Relaxed structures: P6/mmm ScB2(0001) on F-43m InP(111)B

7 cells of ScB2(0001) on 4 of InP(111)B, with [1-540] along [10-1]; the film is strained by +0.1% and +0.1% in the plane and +0.1% along its normal. The learned potential PET-MAD placed the film on the substrate, for up to three pairs of terminations. DFT then relaxed up to 6 Å on each side of the interface, with the rest of the substrate held and the rest of the film rigid, and the same atoms of each slab alone.

The interface (56 B, 28 In, 28 P and 28 Sc atoms), relaxed in r2SCAN+rVV10:
140
Lattice="8.3241 0 0 -4.162 7.2089 0 0 0 50.4" pbc="T T F"
P -2.079 6.01 6.732
In -2.077 3.839 8.3
In -3.952 7.098 8.306
In -0.203 7.091 8.307
P 6.247 1.202 8.89
In 2.088 3.614 9.191
P 2.087 1.191 9.481
P -0.014 4.817 9.48
P 4.189 4.822 9.482
In 6.242 1.203 11.67
In 2.081 1.203 12.006
In 0.002 4.806 12.006
In 4.161 4.806 12.007
P 0 2.403 12.766
P 4.162 2.403 12.766
P -2.081 6.007 12.766
P 2.081 6.007 12.766
In 0 2.403 15.315
In 4.162 2.403 15.315
In -2.081 6.007 15.315
In 2.081 6.007 15.315
P 0 0 16.165
P 4.162 0 16.165
P -2.081 3.604 16.165
P 2.081 3.604 16.165
In 0 0 18.713
In 4.162 0 18.713
In -2.081 3.604 18.713
In 2.081 3.604 18.713
P 2.081 1.202 19.563
P 6.243 1.202 19.563
P 0 4.806 19.563
P 4.162 4.806 19.563
In 2.081 1.202 22.112
In 6.243 1.202 22.112
In 0 4.806 22.112
In 4.162 4.806 22.112
P 0 2.403 22.961
P 4.162 2.403 22.961
P -2.081 6.007 22.961
P 2.081 6.007 22.961
In 0.005 2.441 25.487
In -2.055 5.972 25.487
In 2.036 5.999 25.488
In 4.148 2.407 25.593
P 4.162 7.205 26.221
P -2.052 3.6 26.405
P 2.048 3.636 26.409
P -0.019 7.178 26.399
In 4.172 7.187 28.71
In -1.586 3.813 28.926
In 1.595 3.949 28.926
In -0.094 6.643 28.912
P 6.154 1.131 29.544
P 2.114 1.301 29.528
P 4.201 4.705 29.511
Sc -0.023 4.805 31.446
Sc -0.561 1.733 31.472
Sc 2.914 5.873 31.464
Sc -2.406 6.814 31.475
Sc 4.688 0.691 31.576
Sc 2.392 2.795 31.581
Sc 5.355 3.737 31.581
B 8.307 0 33.158
B 6.523 0.353 33.217
B 2.936 1.02 33.233
B 1.178 1.372 33.214
B 5.947 2.046 33.23
B 4.144 2.406 33.198
B 0.584 3.097 33.189
B -1.19 3.425 33.197
B 3.552 4.145 33.23
B 1.765 4.487 33.2
B -1.798 5.14 33.189
B 4.731 5.492 33.215
B 1.166 6.183 33.187
B -0.628 6.514 33.197
Sc 4.738 0.686 34.988
Sc -0.606 1.716 34.984
Sc 2.358 2.753 34.988
Sc 5.339 3.779 34.985
Sc -0.016 4.807 34.972
Sc 2.951 5.842 34.981
Sc -2.4 6.863 34.981
B 8.306 0.002 36.734
B 6.523 0.345 36.734
B 2.955 1.032 36.734
B 1.172 1.375 36.734
B 5.928 2.062 36.734
B 4.144 2.405 36.734
B 0.577 3.091 36.734
B -1.207 3.435 36.734
B 3.55 4.121 36.734
B 1.766 4.464 36.734
B -1.801 5.151 36.734
B 4.739 5.494 36.734
B 1.172 6.181 36.734
B -0.612 6.524 36.734
Sc 4.739 0.688 38.5
Sc -0.612 1.718 38.5
Sc 2.361 2.748 38.5
Sc 5.334 3.778 38.5
Sc -0.018 4.808 38.5
Sc 2.955 5.838 38.5
Sc -2.396 6.867 38.5
B 6.523 0.342 40.252
B 2.957 1.028 40.252
B 1.172 1.372 40.252
B 5.93 2.058 40.252
B 4.145 2.401 40.252
B 0.579 3.087 40.252
B -1.206 3.431 40.252
B 3.552 4.117 40.252
B 1.767 4.461 40.252
B -1.8 5.147 40.252
B 4.74 5.491 40.252
B 1.173 6.177 40.252
B -0.612 6.521 40.252
B 4.146 7.207 40.252
Sc 4.738 0.684 42.058
Sc -0.614 1.714 42.058
Sc 2.359 2.744 42.058
Sc 5.332 3.774 42.058
Sc -0.019 4.804 42.058
Sc 2.954 5.834 42.058
Sc -2.397 6.864 42.058
B 6.522 0.341 43.679
B 2.954 1.025 43.677
B 1.171 1.371 43.679
B 5.926 2.055 43.677
B 4.144 2.401 43.679
B 0.575 3.085 43.677
B -1.208 3.431 43.679
B 3.548 4.114 43.677
B 1.765 4.461 43.679
B -1.803 5.144 43.677
B 4.738 5.49 43.679
B 1.17 6.174 43.677
B -0.613 6.52 43.679
B 4.143 7.204 43.677

The strained slab of P6/mmm ScB2(0001) alone (56 B and 28 Sc atoms), relaxed in r2SCAN+rVV10:
84
Lattice="8.3241 0 0 -4.162 7.2089 0 0 0 25.6" pbc="T T F"
Sc 4.736 0.684 6.705
Sc -0.615 1.714 6.706
Sc 2.358 2.743 6.705
Sc 5.33 3.774 6.704
Sc -0.021 4.804 6.704
Sc 2.951 5.833 6.705
Sc -2.399 6.862 6.707
B 6.521 0.337 8.411
B 2.954 1.024 8.413
B 1.17 1.367 8.411
B 5.927 2.053 8.411
B 4.143 2.397 8.412
B 0.576 3.083 8.414
B -1.208 3.426 8.41
B 3.548 4.112 8.412
B 1.764 4.457 8.41
B -1.802 5.143 8.412
B 4.737 5.486 8.411
B 1.171 6.172 8.413
B -0.614 6.517 8.411
B 4.143 7.202 8.413
Sc 4.739 0.684 10.2
Sc -0.612 1.714 10.2
Sc 2.361 2.744 10.2
Sc 5.334 3.774 10.201
Sc -0.017 4.803 10.2
Sc 2.956 5.834 10.201
Sc -2.396 6.862 10.2
B 6.525 0.339 11.951
B 2.957 1.026 11.951
B 1.173 1.369 11.951
B 5.93 2.056 11.951
B 4.146 2.399 11.951
B 0.579 3.085 11.951
B -1.205 3.429 11.951
B 3.552 4.115 11.951
B 1.768 4.458 11.951
B -1.799 5.145 11.951
B 4.741 5.488 11.951
B 1.173 6.175 11.951
B -0.61 6.518 11.951
B 4.146 7.205 11.951
Sc 4.741 0.682 13.717
Sc -0.61 1.712 13.717
Sc 2.363 2.742 13.717
Sc 5.335 3.772 13.717
Sc -0.016 4.802 13.717
Sc 2.957 5.832 13.717
Sc -2.394 6.862 13.717
B 6.525 0.336 15.469
B 2.959 1.022 15.469
B 1.174 1.366 15.469
B 5.932 2.052 15.469
B 4.147 2.396 15.469
B 0.581 3.082 15.469
B -1.204 3.425 15.469
B 3.553 4.111 15.469
B 1.769 4.455 15.469
B -1.798 5.141 15.469
B 4.742 5.485 15.469
B 1.175 6.171 15.469
B -0.61 6.515 15.469
B 4.148 7.201 15.469
Sc 4.74 0.679 17.275
Sc -0.612 1.708 17.275
Sc 2.361 2.738 17.275
Sc 5.334 3.768 17.275
Sc -0.017 4.798 17.275
Sc 2.956 5.828 17.275
Sc -2.395 6.858 17.275
B 6.524 0.335 18.896
B 2.955 1.019 18.895
B 1.173 1.365 18.896
B 5.928 2.049 18.895
B 4.146 2.395 18.896
B 0.577 3.079 18.895
B -1.206 3.425 18.896
B 3.55 4.109 18.895
B 1.767 4.455 18.896
B -1.801 5.138 18.895
B 4.74 5.485 18.896
B 1.172 6.168 18.895
B -0.611 6.514 18.896
B 4.145 7.198 18.895

The interface (56 B, 28 In, 28 P and 28 Sc atoms), relaxed in r2SCAN+rVV10:
140
Lattice="8.3241 0 0 -4.162 7.2089 0 0 0 50.4" pbc="T T F"
P -2.079 6.01 6.773
In -2.077 3.839 8.341
In -3.952 7.098 8.348
In -0.203 7.091 8.349
P 6.247 1.202 8.931
In 2.088 3.614 9.232
P 2.087 1.191 9.522
P -0.014 4.817 9.522
P 4.189 4.822 9.523
In 6.242 1.203 11.711
In 2.081 1.203 12.048
In 0.002 4.806 12.047
In 4.161 4.806 12.048
P 0 2.403 12.808
P 4.162 2.403 12.808
P -2.081 6.007 12.808
P 2.081 6.007 12.808
In 0 2.403 15.356
In 4.162 2.403 15.356
In -2.081 6.007 15.356
In 2.081 6.007 15.356
P 0 0 16.206
P 4.162 0 16.206
P -2.081 3.604 16.206
P 2.081 3.604 16.206
In 0 0 18.755
In 4.162 0 18.755
In -2.081 3.604 18.755
In 2.081 3.604 18.755
P 2.081 1.202 19.604
P 6.243 1.202 19.604
P 0 4.806 19.604
P 4.162 4.806 19.604
In 2.081 1.202 22.153
In 6.243 1.202 22.153
In 0 4.806 22.153
In 4.162 4.806 22.153
P 0 2.403 23.002
P 4.162 2.403 23.002
P -2.081 6.007 23.002
P 2.081 6.007 23.002
In 0.024 2.453 25.537
In -2.077 5.962 25.538
In 2.017 6.036 25.538
In 4.146 2.412 25.615
P 8.316 0.011 26.284
P -2.053 3.58 26.453
P 2.073 3.67 26.455
P -0.06 7.198 26.453
In -0.003 0.008 28.812
In -1.575 3.77 29.02
In 1.655 3.993 29.018
In -0.129 6.66 29.016
P 6.064 1.097 29.572
P 2.081 1.423 29.587
P 4.33 4.722 29.582
B 2.964 1.037 31.341
B 5.915 2.062 31.327
B 3.562 4.114 31.338
B 6.526 0.32 31.363
B 1.143 1.378 31.365
B 4.146 2.407 31.42
B 0.567 3.119 31.405
B -1.175 3.465 31.406
B 1.728 4.471 31.408
B -1.77 5.138 31.419
B 4.753 5.503 31.381
B 1.141 6.155 31.41
B -0.601 6.485 31.403
B 4.144 7.206 31.508
Sc -0.608 1.728 33.045
Sc 2.941 5.839 33.039
Sc -2.389 6.853 33.049
Sc 4.707 0.675 33.062
Sc 2.366 2.776 33.06
Sc 5.358 3.755 33.059
Sc -0.017 4.802 33.094
B 6.518 0.347 34.837
B 2.949 1.029 34.842
B 1.173 1.375 34.84
B 5.933 2.053 34.838
B 4.143 2.406 34.81
B 0.582 3.084 34.831
B -1.206 3.424 34.839
B 3.555 4.123 34.843
B 1.772 4.468 34.839
B -1.805 5.144 34.834
B 4.733 5.489 34.84
B 1.173 6.185 34.832
B -0.619 6.526 34.839
B 4.143 7.205 34.8
Sc 4.739 0.686 36.583
Sc -0.613 1.716 36.583
Sc 2.36 2.746 36.583
Sc 5.333 3.776 36.583
Sc -0.018 4.805 36.583
Sc 2.955 5.835 36.583
Sc -2.396 6.865 36.583
B 8.306 -0.001 38.349
B 6.522 0.343 38.349
B 2.955 1.029 38.349
B 1.171 1.373 38.349
B 5.928 2.059 38.349
B 4.144 2.402 38.349
B 0.576 3.089 38.349
B -1.207 3.432 38.349
B 3.549 4.119 38.349
B 1.766 4.462 38.349
B -1.802 5.149 38.349
B 4.739 5.492 38.349
B 1.171 6.178 38.349
B -0.613 6.522 38.349
Sc 4.738 0.688 40.102
Sc -0.613 1.718 40.102
Sc 2.36 2.748 40.102
Sc 5.333 3.778 40.102
Sc -0.018 4.808 40.102
Sc 2.954 5.838 40.102
Sc -2.397 6.867 40.102
B 6.519 0.342 41.889
B 2.952 1.028 41.887
B 1.168 1.372 41.889
B 5.925 2.058 41.887
B 4.141 2.401 41.889
B 0.574 3.087 41.887
B -1.21 3.431 41.889
B 3.547 4.117 41.887
B 1.763 4.461 41.889
B -1.804 5.147 41.887
B 4.736 5.491 41.889
B 1.169 6.177 41.887
B -0.615 6.521 41.889
B 4.141 7.207 41.887
Sc 4.735 0.689 43.595
Sc -0.617 1.719 43.595
Sc 2.356 2.749 43.595
Sc 5.329 3.779 43.595
Sc -0.022 4.809 43.595
Sc 2.951 5.838 43.595
Sc -2.4 6.868 43.595

The strained slab of P6/mmm ScB2(0001) alone (56 B and 28 Sc atoms), relaxed in r2SCAN+rVV10:
84
Lattice="8.3241 0 0 -4.162 7.2089 0 0 0 25.6" pbc="T T F"
B 8.303 0.004 6.747
B 6.525 0.351 6.747
B 2.951 1.034 6.747
B 1.174 1.381 6.746
B 5.924 2.063 6.747
B 4.147 2.411 6.746
B 0.573 3.093 6.747
B -1.205 3.441 6.746
B 3.546 4.123 6.747
B 1.768 4.471 6.746
B -1.805 5.153 6.747
B 4.741 5.501 6.746
B 1.167 6.183 6.747
B -0.61 6.531 6.747
Sc 4.738 0.693 8.317
Sc -0.613 1.722 8.317
Sc 2.36 2.752 8.317
Sc 5.333 3.782 8.317
Sc -0.019 4.812 8.317
Sc 2.954 5.842 8.317
Sc -2.397 6.872 8.317
B 8.306 0.004 10.15
B 6.521 0.351 10.15
B 2.955 1.035 10.15
B 1.17 1.381 10.15
B 5.928 2.064 10.15
B 4.143 2.411 10.15
B 0.577 3.094 10.15
B -1.209 3.44 10.15
B 3.55 4.124 10.15
B 1.764 4.47 10.15
B -1.801 5.154 10.15
B 4.737 5.5 10.15
B 1.172 6.184 10.15
B -0.614 6.53 10.15
Sc 4.738 0.693 11.884
Sc -0.613 1.723 11.884
Sc 2.36 2.752 11.884
Sc 5.333 3.782 11.884
Sc -0.019 4.812 11.884
Sc 2.954 5.842 11.884
Sc -2.397 6.872 11.884
B 8.306 0.006 13.65
B 6.522 0.349 13.65
B 2.954 1.036 13.65
B 1.171 1.379 13.65
B 5.927 2.066 13.65
B 4.144 2.409 13.65
B 0.576 3.096 13.65
B -1.208 3.439 13.65
B 3.549 4.126 13.65
B 1.765 4.469 13.65
B -1.802 5.155 13.65
B 4.738 5.499 13.65
B 1.171 6.185 13.65
B -0.613 6.529 13.65
Sc 4.738 0.695 15.403
Sc -0.614 1.725 15.403
Sc 2.359 2.755 15.403
Sc 5.332 3.784 15.403
Sc -0.019 4.814 15.403
Sc 2.954 5.844 15.403
Sc -2.397 6.874 15.403
B 8.303 0.004 17.188
B 6.519 0.349 17.19
B 2.952 1.034 17.188
B 1.168 1.378 17.19
B 5.925 2.064 17.188
B 4.141 2.408 17.19
B 0.573 3.094 17.188
B -1.21 3.438 17.19
B 3.546 4.124 17.188
B 1.762 4.468 17.19
B -1.805 5.154 17.188
B 4.735 5.498 17.19
B 1.168 6.184 17.188
B -0.616 6.528 17.19
Sc 4.734 0.696 18.896
Sc -0.617 1.726 18.896
Sc 2.356 2.756 18.896
Sc 5.329 3.786 18.896
Sc -0.023 4.815 18.896
Sc 2.95 5.845 18.896
Sc -2.401 6.875 18.896

The interface (56 B, 28 In, 28 P and 28 Sc atoms), relaxed in r2SCAN+rVV10:
140
Lattice="8.3241 0 0 -4.162 7.2089 0 0 0 50.4" pbc="T T F"
In 4.173 2.575 7.594
In -2.222 5.916 7.593
In 2.248 5.921 7.592
P 0.015 0.289 7.71
P -1.818 3.456 7.709
P 1.844 3.461 7.706
P 0.013 7.205 7.778
In 0.009 0.018 10.297
In -2.058 3.595 10.297
In 2.071 3.595 10.295
In 0.01 7.208 10.388
P 2.083 1.206 11.185
P 6.259 1.204 11.186
P 0.007 4.796 11.186
P 4.169 4.805 11.167
In 2.081 1.202 13.726
In 6.243 1.202 13.726
In 0 4.806 13.726
In 4.162 4.806 13.726
P 0 2.403 14.575
P 4.162 2.403 14.575
P -2.081 6.007 14.575
P 2.081 6.007 14.575
In 0 2.403 17.124
In 4.162 2.403 17.124
In -2.081 6.007 17.124
In 2.081 6.007 17.124
P 0 0 17.974
P 4.162 0 17.974
P -2.081 3.604 17.974
P 2.081 3.604 17.974
In 0 0 20.523
In 4.162 0 20.523
In -2.081 3.604 20.523
In 2.081 3.604 20.523
P 2.081 1.202 21.372
P 6.243 1.202 21.372
P 0 4.806 21.372
P 4.162 4.806 21.372
In 2.081 1.202 23.921
In 6.243 1.202 23.921
In 0 4.806 23.921
In 4.162 4.806 23.921
P -0.057 2.373 24.747
P 4.218 2.369 24.74
P 2.085 6.068 24.74
P -2.08 6.007 24.917
P 2.07 3.6 26.809
In -0.169 2.317 27.326
In 4.315 2.307 27.318
In 2.082 6.181 27.32
In -2.081 6 27.594
P 4.187 0.036 28.597
P 6.258 3.556 28.614
P 4.114 7.202 28.6
In 2.079 3.589 29.183
B 3.243 0.157 30.517
B -0.313 0.855 30.469
B 5.647 2.894 30.491
B -1.478 4.299 30.528
B 4.469 6.315 30.514
B 0.897 7.038 30.471
B 6.239 1.191 30.575
B 2.67 1.874 30.669
B 0.889 2.227 30.669
B 3.86 3.243 30.67
B 0.293 3.944 30.67
B 3.269 4.963 30.665
B 1.488 5.309 30.662
B -2.083 5.995 30.657
Sc 1.478 0.494 32.244
Sc 4.468 1.538 32.235
Sc -0.895 2.547 32.234
Sc 5.061 4.625 32.24
Sc -0.306 5.666 32.238
Sc 2.66 6.69 32.241
Sc 2.076 3.592 32.368
B 3.268 0.162 34.037
B -0.302 0.842 34.03
B 6.238 1.191 34.023
B 2.68 1.867 34.046
B 0.882 2.211 34.039
B 5.65 2.905 34.034
B 3.871 3.247 34.043
B 0.283 3.938 34.045
B -1.491 4.281 34.037
B 3.272 4.976 34.041
B 1.477 5.319 34.044
B -2.083 5.995 34.029
B 4.453 6.341 34.034
B 0.886 7.028 34.034
Sc 1.483 0.503 35.787
Sc 4.456 1.533 35.787
Sc -0.895 2.563 35.787
Sc 2.077 3.593 35.787
Sc 5.05 4.623 35.787
Sc -0.301 5.653 35.787
Sc 2.672 6.683 35.787
B 3.267 0.16 37.553
B -0.301 0.847 37.553
B 6.239 1.19 37.553
B 2.672 1.877 37.553
B 0.888 2.22 37.553
B 5.645 2.906 37.553
B 3.861 3.25 37.553
B 0.294 3.936 37.553
B -1.49 4.28 37.553
B 3.267 4.966 37.553
B 1.483 5.309 37.553
B -2.085 5.996 37.553
B 4.456 6.339 37.553
B 0.888 7.026 37.553
Sc 1.482 0.506 39.306
Sc 4.455 1.536 39.306
Sc -0.896 2.565 39.306
Sc 2.077 3.595 39.306
Sc 5.05 4.625 39.306
Sc -0.301 5.655 39.306
Sc 2.672 6.685 39.306
B 3.264 0.159 41.093
B -0.303 0.845 41.091
B 6.237 1.189 41.093
B 2.669 1.875 41.091
B 0.885 2.219 41.093
B 5.642 2.905 41.091
B 3.858 3.249 41.093
B 0.291 3.935 41.091
B -1.493 4.279 41.093
B 3.264 4.965 41.091
B 1.48 5.309 41.093
B -2.087 5.994 41.091
B 4.453 6.338 41.093
B 0.886 7.024 41.091
Sc 1.479 0.507 42.799
Sc 4.452 1.536 42.799
Sc -0.899 2.566 42.799
Sc 2.074 3.596 42.799
Sc 5.046 4.626 42.799
Sc -0.305 5.656 42.799
Sc 2.668 6.686 42.799
